Relaxed structures: Cmcm ZrTe5(021) on I-4 BAsO4(100)

2 cells of ZrTe5(021) on 4 of BAsO4(100), with [100] along [011]; the film is strained by +1.5% and −4.7% in the plane and +2.4% along its normal. The learned potential PET-MAD placed the film on the substrate, for up to three pairs of terminations. DFT then relaxed up to 6 Å on each side of the interface, with the rest of the substrate held and the rest of the film rigid, and the same atoms of each slab alone.

The interface (36 As, 36 B, 144 O, 40 Te and 8 Zr atoms), relaxed in r2SCAN+rVV10:
264
Lattice="4.4472 6.8046 0 -13.3417 6.8046 0 0 0 48" pbc="T T F"
O -5.938 4.058 6.906
O -1.49 4.058 6.906
O -10.385 10.863 6.906
O -5.937 10.863 6.906
O -7.971 5.933 7.598
O -3.524 5.933 7.598
O 0.923 5.933 7.598
O -7.971 12.737 7.598
As -6.614 4.945 8.045
As -2.167 4.945 8.045
As 2.28 4.945 8.045
As -6.614 11.75 8.045
B -8.757 6.535 8.541
B -4.31 6.535 8.541
B 0.138 6.535 8.541
B -8.757 13.34 8.541
O -10.047 6.198 8.79
O -5.6 6.198 8.79
O -1.153 6.198 8.79
O 3.295 6.198 8.79
O -12.642 7.59 9.25
O -8.195 7.59 9.25
O -3.748 7.59 9.25
O 0.7 7.59 9.25
O -7.347 4.258 9.445
O -2.9 4.258 9.445
O 1.547 4.258 9.445
O -7.347 11.063 9.445
O -1.248 2.603 9.727
O -10.142 9.407 9.727
O -5.695 9.407 9.727
O -1.248 9.407 9.727
B -6.681 3.441 10.429
B -2.234 3.441 10.429
B 2.214 3.441 10.429
B -6.681 10.245 10.429
As -0.03 1.728 10.477
As -8.924 8.532 10.477
As -4.477 8.532 10.477
As -0.03 8.532 10.477
O -3.239 2.638 11.161
O 1.208 2.638 11.161
O -7.686 9.442 11.161
O -3.239 9.442 11.161
O -5.947 4.206 11.453
O -1.5 4.206 11.453
O -10.395 11.011 11.453
O -5.947 11.011 11.453
O -0.732 0.8 11.695
O -9.627 7.605 11.695
O -5.18 7.605 11.695
O -0.732 7.605 11.695
O -7.902 6.006 11.961
O -3.455 6.006 11.961
O 0.993 6.006 11.961
O -7.902 12.811 11.961
B 0 0 12.687
As -6.671 5.103 12.687
As -2.224 5.103 12.687
As 2.224 5.103 12.687
B -8.895 6.805 12.687
B -4.447 6.805 12.687
B 0 6.805 12.687
As -6.671 11.908 12.687
O -9.886 6.006 13.421
O -5.439 6.006 13.421
O -0.992 6.006 13.421
O 3.455 6.006 13.421
O -12.608 7.603 13.679
O -8.161 7.603 13.679
O -3.714 7.603 13.679
O 0.734 7.603 13.679
O -7.404 4.2 13.919
O -2.957 4.201 13.919
O 1.49 4.2 13.919
O -7.404 11.005 13.919
O -1.232 2.604 14.177
O -10.126 9.409 14.177
O -5.679 9.409 14.177
O -1.232 9.409 14.177
As 0 1.701 14.911
B -6.671 3.402 14.911
B -2.224 3.402 14.911
B 2.224 3.402 14.911
As -8.894 8.506 14.911
As -4.447 8.506 14.911
As 0 8.506 14.911
B -6.671 10.207 14.911
O -3.216 2.604 15.645
O 1.232 2.604 15.645
O -7.663 9.409 15.645
O -3.216 9.409 15.645
O -5.937 4.2 15.903
O -1.49 4.2 15.903
O -10.384 11.005 15.903
O -5.937 11.005 15.903
O -0.734 0.798 16.143
O -9.628 7.603 16.143
O -5.181 7.603 16.143
O -0.734 7.603 16.143
O -7.902 6.006 16.401
O -3.455 6.006 16.401
O 0.992 6.006 16.401
O -7.902 12.811 16.401
B 0 0 17.135
As -6.671 5.103 17.135
As -2.224 5.103 17.135
As 2.224 5.103 17.135
B -8.895 6.805 17.135
B -4.447 6.805 17.135
B 0 6.805 17.135
As -6.671 11.908 17.135
O -9.886 6.006 17.868
O -5.439 6.006 17.868
O -0.992 6.006 17.868
O 3.455 6.006 17.868
O -12.608 7.603 18.127
O -8.161 7.603 18.127
O -3.714 7.603 18.127
O 0.734 7.603 18.127
O -7.404 4.2 18.366
O -2.957 4.201 18.366
O 1.49 4.2 18.366
O -7.404 11.005 18.366
O -1.232 2.604 18.625
O -10.126 9.409 18.625
O -5.679 9.409 18.625
O -1.232 9.409 18.625
As 0 1.701 19.358
B -6.671 3.402 19.358
B -2.224 3.402 19.358
B 2.224 3.402 19.358
As -8.894 8.506 19.358
As -4.447 8.506 19.358
As 0 8.506 19.358
B -6.671 10.207 19.358
O -3.216 2.604 20.092
O 1.232 2.604 20.092
O -7.663 9.409 20.092
O -3.216 9.409 20.092
O -5.937 4.2 20.35
O -1.49 4.2 20.35
O -10.384 11.005 20.35
O -5.937 11.005 20.35
O -0.734 0.798 20.59
O -9.628 7.603 20.59
O -5.181 7.603 20.59
O -0.734 7.603 20.59
O -7.902 6.006 20.848
O -3.455 6.006 20.848
O 0.992 6.006 20.848
O -7.902 12.811 20.848
B -0.002 0.001 21.573
As -6.673 5.104 21.572
As -2.235 5.089 21.579
As 2.22 5.099 21.592
B -8.894 6.815 21.579
B -4.451 6.797 21.572
B -0.006 6.789 21.57
As -6.664 11.922 21.572
O -9.882 6.015 22.305
O -5.446 6.005 22.304
O -1.007 5.993 22.302
O 3.46 6.008 22.301
O -12.599 7.626 22.541
O -8.171 7.637 22.564
O -3.716 7.591 22.57
O 0.726 7.586 22.558
O -7.399 4.194 22.789
O -2.982 4.167 22.778
O 1.492 4.239 22.843
O -7.374 11.043 22.823
O -5.647 9.448 23.037
O -1.243 2.6 23.112
O -1.221 9.409 23.068
O -10.116 9.496 23.121
As 0.029 1.723 23.771
B -6.651 3.419 23.8
B -2.268 3.399 23.825
As -0.006 8.48 23.775
As -8.859 8.601 23.767
As -4.421 8.551 23.756
B -6.619 10.252 23.811
B 2.215 3.492 23.913
O -3.249 2.563 24.53
O -7.612 9.436 24.522
O -3.2 9.408 24.518
O 1.208 2.615 24.557
O -5.963 4.243 24.768
O -1.636 4.234 24.805
O -5.882 11.017 24.795
O -10.459 11.033 24.917
O -0.636 0.684 24.955
O -0.756 7.556 24.988
O -9.554 7.677 25.026
O -5.196 7.669 25
O 1.007 5.96 25.232
O -11.974 6.236 25.319
O -7.7 6.243 25.314
O -3.35 6.263 25.369
B -0.184 6.421 25.602
B -8.84 13.283 25.618
B -8.959 6.608 25.665
B -4.628 6.6 25.679
As -6.739 4.985 26.107
As -2.395 4.992 26.148
As -6.588 11.798 26.153
As 2.279 4.983 26.401
O -0.999 5.897 26.611
O -9.692 5.973 26.633
O -5.411 5.974 26.616
O -9.453 12.583 26.583
O -7.481 4.119 27.226
O -3.209 4.216 27.291
O -7.195 10.938 27.363
O 2.345 3.632 27.471
Te -0.512 2.676 28.136
Te 1.537 6.66 28.381
Zr 1.83 3.823 29.529
Te -3.472 7.289 29.718
Te -5.594 3.852 29.787
Zr -0.328 0.447 29.859
Te -8.564 11.213 29.922
Te -10.725 7.763 30.15
Te -0.636 5.447 30.317
Te -2.708 2.146 30.362
Te -7.754 5.205 30.837
Te -5.547 8.653 30.911
Te 3.017 5.344 31.829
Zr -5.035 5.876 31.834
Zr -2.765 9.263 31.831
Te 0.838 2.118 31.882
Te -0.209 7.675 32.166
Te -2.481 4.402 32.324
Te -5.376 3.624 33.849
Te -3.094 7 33.811
Te -9.203 6.102 34.279
Te -6.98 9.504 34.279
Te -6.292 6.74 34.41
Te -4.068 10.142 34.41
Te -10.051 9.25 34.958
Te -7.827 12.652 34.958
Te -2.4 3.782 36.223
Te -0.177 7.185 36.223
Te 0.636 1.796 36.69
Te 2.86 5.198 36.69
Zr -10.258 6.946 36.912
Zr -8.034 10.348 36.912
Te -4.394 5.074 37.715
Te -7.464 7.548 37.702
Te -2.171 8.476 37.715
Te -5.24 10.95 37.702
Zr -3.814 2.266 38.352
Zr -1.59 5.668 38.352
Te 0.893 4.02 38.528
Te 3.116 7.422 38.528
Te -9.475 8.877 39.04
Te -7.251 12.279 39.04
Te -1.894 3.429 40.374
Te 0.33 6.832 40.374
Te -5.627 5.867 40.707
Te -3.404 9.27 40.707
Te -5.043 3.078 40.971
Te -2.819 6.481 40.971

The strained slab of Cmcm ZrTe5(021) alone (40 Te and 8 Zr atoms), relaxed in r2SCAN+rVV10:
48
Lattice="4.4472 6.8046 0 -13.3417 6.8046 0 0 0 25.92" pbc="T T F"
Te 0.097 3.239 6.579
Te 2.321 6.642 6.579
Te -5.848 4.738 7.9
Te -3.624 8.14 7.9
Te -2.796 2.698 8.218
Te -0.573 6.101 8.218
Zr -0.361 1.091 8.53
Zr 1.862 4.494 8.53
Te -7.82 6.04 9.3
Te -5.596 9.441 9.3
Te -10.911 8.494 9.426
Te -8.688 11.896 9.427
Te -2.531 4.947 10.077
Zr -4.998 6.617 10.052
Te -0.308 8.349 10.076
Zr -2.774 10.02 10.052
Te 0.357 3.047 10.644
Te 2.58 6.45 10.644
Te -5.158 4.296 11.936
Te -2.935 7.699 11.935
Te -8.987 6.772 12.584
Te -6.764 10.174 12.584
Te -6.075 7.41 12.715
Te -3.852 10.812 12.715
Te -12.058 6.518 13.263
Te -9.835 9.92 13.263
Te -2.184 4.453 14.528
Te 0.039 7.855 14.528
Te 0.852 2.466 14.995
Te 3.076 5.869 14.995
Zr -10.042 7.617 15.217
Zr -7.818 11.019 15.217
Te -4.178 5.744 16.02
Te -7.248 8.218 16.007
Te -1.955 9.146 16.02
Te -5.024 11.621 16.007
Zr -3.598 2.937 16.658
Zr -1.375 6.339 16.658
Te -1.115 1.288 16.833
Te 1.109 4.69 16.833
Te -11.482 6.145 17.345
Te -9.259 9.547 17.345
Te -1.678 4.1 18.68
Te 0.546 7.502 18.68
Te -5.411 6.537 19.012
Te -3.188 9.94 19.012
Te -4.827 3.749 19.276
Te -2.603 7.151 19.276

The interface (36 As, 36 B, 144 O, 40 Te and 8 Zr atoms), relaxed in r2SCAN+rVV10:
264
Lattice="4.4472 6.8046 0 -13.3417 6.8046 0 0 0 48" pbc="T T F"
O -5.938 4.058 6.574
O -1.49 4.058 6.574
O -10.385 10.863 6.574
O -5.937 10.863 6.574
O -7.971 5.933 7.266
O -3.524 5.933 7.266
O 0.923 5.933 7.266
O -7.971 12.737 7.266
As -6.614 4.945 7.713
As -2.167 4.945 7.713
As 2.28 4.945 7.713
As -6.614 11.75 7.713
B -8.757 6.535 8.209
B -4.31 6.535 8.209
B 0.138 6.535 8.209
B -8.757 13.34 8.209
O -10.047 6.198 8.458
O -5.6 6.198 8.458
O -1.153 6.198 8.458
O 3.295 6.198 8.458
O -12.642 7.59 8.918
O -8.195 7.59 8.918
O -3.748 7.59 8.918
O 0.7 7.59 8.918
O -7.347 4.258 9.113
O -2.9 4.258 9.113
O 1.547 4.258 9.113
O -7.347 11.063 9.113
O -1.248 2.603 9.394
O -10.142 9.407 9.394
O -5.695 9.407 9.394
O -1.248 9.407 9.394
As -0.03 1.728 10.145
B -6.681 3.441 10.097
B -2.234 3.441 10.097
B 2.214 3.441 10.097
As -8.924 8.532 10.145
As -4.477 8.532 10.145
As -0.03 8.532 10.145
B -6.681 10.245 10.097
O -3.239 2.638 10.828
O 1.208 2.638 10.828
O -7.686 9.442 10.828
O -3.239 9.442 10.828
O -5.947 4.206 11.121
O -1.5 4.206 11.121
O -10.395 11.011 11.121
O -5.947 11.011 11.121
O -0.732 0.8 11.363
O -9.627 7.605 11.363
O -5.18 7.605 11.363
O -0.732 7.605 11.363
O -7.902 6.006 11.629
O -3.455 6.006 11.629
O 0.993 6.006 11.629
O -7.902 12.811 11.629
B 0 0 12.355
As -6.671 5.103 12.355
As -2.224 5.103 12.355
As 2.224 5.103 12.355
B -8.895 6.805 12.355
B -4.447 6.805 12.355
B 0 6.805 12.355
As -6.671 11.908 12.355
O -9.886 6.006 13.089
O -5.439 6.006 13.089
O -0.992 6.006 13.089
O 3.455 6.006 13.089
O -12.608 7.603 13.347
O -8.161 7.603 13.347
O -3.714 7.603 13.347
O 0.734 7.603 13.347
O -7.404 4.2 13.587
O -2.957 4.201 13.587
O 1.49 4.2 13.587
O -7.404 11.005 13.587
O -1.232 2.604 13.845
O -10.126 9.409 13.845
O -5.679 9.409 13.845
O -1.232 9.409 13.845
As 0 1.701 14.579
B -6.671 3.402 14.579
B -2.224 3.402 14.579
B 2.224 3.402 14.579
As -8.894 8.506 14.579
As -4.447 8.506 14.579
As 0 8.506 14.579
B -6.671 10.207 14.579
O -3.216 2.604 15.312
O 1.232 2.604 15.312
O -7.663 9.409 15.312
O -3.216 9.409 15.312
O -5.937 4.2 15.571
O -1.49 4.2 15.571
O -10.384 11.005 15.571
O -5.937 11.005 15.571
O -0.734 0.798 15.81
O -9.628 7.603 15.81
O -5.181 7.603 15.81
O -0.734 7.603 15.81
O -7.902 6.006 16.069
O -3.455 6.006 16.069
O 0.992 6.006 16.069
O -7.902 12.811 16.069
B 0 0 16.802
As -6.671 5.103 16.802
As -2.224 5.103 16.802
As 2.224 5.103 16.802
B -8.895 6.805 16.802
B -4.447 6.805 16.802
B 0 6.805 16.802
As -6.671 11.908 16.802
O -9.886 6.006 17.536
O -5.439 6.006 17.536
O -0.992 6.006 17.536
O 3.455 6.006 17.536
O -12.608 7.603 17.794
O -8.161 7.603 17.794
O -3.714 7.603 17.794
O 0.734 7.603 17.794
O -7.404 4.2 18.034
O -2.957 4.201 18.034
O 1.49 4.2 18.034
O -7.404 11.005 18.034
O -1.232 2.604 18.293
O -10.126 9.409 18.293
O -5.679 9.409 18.293
O -1.232 9.409 18.293
As 0 1.701 19.026
B -6.671 3.402 19.026
B -2.224 3.402 19.026
B 2.224 3.402 19.026
As -8.894 8.506 19.026
As -4.447 8.506 19.026
As 0 8.506 19.026
B -6.671 10.207 19.026
O -3.216 2.604 19.76
O 1.232 2.604 19.76
O -7.663 9.409 19.76
O -3.216 9.409 19.76
O -5.937 4.2 20.018
O -1.49 4.2 20.018
O -10.384 11.005 20.018
O -5.937 11.005 20.018
O -0.734 0.798 20.258
O -9.628 7.603 20.258
O -5.181 7.603 20.258
O -0.734 7.603 20.258
O -7.902 6.006 20.516
O -3.455 6.006 20.516
O 0.992 6.006 20.516
O -7.902 12.811 20.516
As -6.679 5.096 21.238
As -2.229 5.1 21.246
As 2.221 5.104 21.244
B -8.897 6.804 21.241
B -4.456 6.793 21.242
B -0.003 6.797 21.243
B 4.443 6.801 21.243
As -6.671 11.909 21.241
O -9.89 6.006 21.97
O -5.454 5.997 21.97
O -0.998 6.002 21.969
O 3.452 6.002 21.971
O -12.616 7.605 22.237
O -8.166 7.611 22.23
O -3.723 7.576 22.245
O 0.739 7.582 22.244
O -7.418 4.153 22.42
O -2.962 4.207 22.473
O 1.486 4.217 22.475
O -7.398 10.992 22.452
O -1.219 9.381 22.731
O -1.22 2.635 22.768
O -5.663 9.406 22.762
O -10.111 9.46 22.75
As 0.024 1.735 23.449
B -6.663 3.405 23.446
As -8.868 8.558 23.431
B -2.226 3.444 23.507
B 2.226 3.453 23.501
As -4.422 8.511 23.457
As 0.027 8.513 23.452
B -6.656 10.237 23.485
O -3.219 2.606 24.202
O 1.241 2.61 24.199
O -7.653 9.421 24.195
O -3.193 9.388 24.179
O -5.982 4.264 24.371
O -5.976 11.072 24.434
O -1.555 4.263 24.478
O -10.438 11.071 24.473
O -0.701 0.802 24.682
O -9.6 7.628 24.66
O -5.136 7.579 24.698
O -0.691 7.578 24.69
O -7.703 6.273 25.042
O -12.147 6.26 25.084
O -3.244 6.245 25.174
O 1.202 6.242 25.151
B -8.997 6.574 25.333
B -4.553 6.522 25.396
B -0.099 6.54 25.407
B -8.995 13.364 25.375
As -6.745 4.957 25.75
As -6.699 11.797 25.821
As -2.255 4.961 25.896
As 2.205 4.975 25.885
O -5.348 5.838 26.273
O -9.757 5.928 26.263
O -0.868 5.903 26.34
O 3.591 5.923 26.317
O -7.507 3.984 26.764
O -2.913 4.047 27.025
O 1.552 4.091 27.04
O -7.387 10.903 26.954
Te -4.86 9.558 29.128
Te -7.135 6.203 29.187
Te -7.686 8.966 29.489
Te -9.941 5.555 29.615
Te -3.964 6.565 29.565
Te -1.675 9.911 29.626
Te -0.289 1.779 30.915
Te 1.939 5.176 30.913
Te -3.316 3.73 31.333
Te -1.086 7.148 31.342
Zr -5.8 5.335 31.685
Zr -3.57 8.753 31.678
Te -8.611 4.739 32.346
Te -11.654 7.298 32.337
Te -9.428 10.693 32.335
Te -6.38 8.144 32.357
Zr 1.101 3.292 33.062
Zr 3.328 6.685 33.059
Te -1.342 4.92 33.183
Te 0.893 8.318 33.194
Te -6.538 3.42 33.796
Te -4.325 6.827 33.778
Te -0.936 2.181 35.019
Te 1.288 5.583 35.019
Te -10.502 6.485 35.572
Te -8.279 9.887 35.572
Te -11.191 9.249 35.703
Te -8.967 12.652 35.703
Te -7.385 6.77 36.247
Te -5.161 10.172 36.247
Te -3.997 2.05 37.596
Te -1.773 5.452 37.596
Te -6.895 3.981 38.108
Te -4.672 7.383 38.108
Zr -9.38 5.653 38.184
Zr -7.156 9.055 38.184
Te 0.256 4.116 38.938
Te 2.48 7.518 38.938
Te -9.97 8.476 38.971
Te -7.747 11.878 38.971
Zr -2.55 3.536 39.703
Zr -0.326 6.939 39.703
Te -4.959 5.165 39.977
Te -2.736 8.567 39.977
Te -7.988 7.157 40.339
Te -5.764 10.56 40.339
Te -4.423 2.332 41.626
Te -2.2 5.734 41.626

The strained slab of Cmcm ZrTe5(021) alone (40 Te and 8 Zr atoms), relaxed in r2SCAN+rVV10:
48
Lattice="4.4472 6.8046 0 -13.3417 6.8046 0 0 0 25.6" pbc="T T F"
Te -7.017 6.192 6.478
Te -4.793 9.594 6.478
Te -9.86 5.584 6.761
Te -7.637 8.987 6.761
Te -6.119 3.145 7.03
Te -3.896 6.548 7.03
Te -0.357 1.805 8.413
Te 1.866 5.208 8.413
Te -3.353 3.774 8.861
Te -1.129 7.176 8.861
Zr -5.83 5.409 9.081
Zr -3.607 8.811 9.081
Te -8.66 4.823 9.67
Te -6.436 8.225 9.67
Te -11.699 7.297 9.776
Te -9.475 10.699 9.776
Zr 1.061 3.298 10.544
Zr 3.284 6.7 10.544
Te -1.379 4.951 10.71
Te 0.845 8.353 10.71
Te -6.651 3.533 11.2
Te -4.427 6.935 11.199
Te -0.957 2.188 12.49
Te 1.266 5.59 12.49
Te -10.524 6.492 13.044
Te -8.3 9.894 13.044
Te -11.212 9.256 13.175
Te -8.988 12.659 13.175
Te -7.407 6.777 13.719
Te -5.183 10.179 13.719
Te -4.019 2.057 15.067
Te -1.795 5.459 15.067
Te -6.917 3.988 15.58
Te -4.693 7.39 15.58
Zr -9.401 5.66 15.656
Zr -7.178 9.062 15.656
Te 0.235 4.123 16.409
Te 2.458 7.525 16.409
Te -9.992 8.483 16.442
Te -7.768 11.885 16.442
Zr -2.571 3.543 17.174
Zr -0.347 6.946 17.174
Te -4.981 5.171 17.448
Te -2.757 8.574 17.448
Te -8.009 7.164 17.81
Te -5.786 10.567 17.81
Te -4.445 2.338 19.098
Te -2.221 5.741 19.098
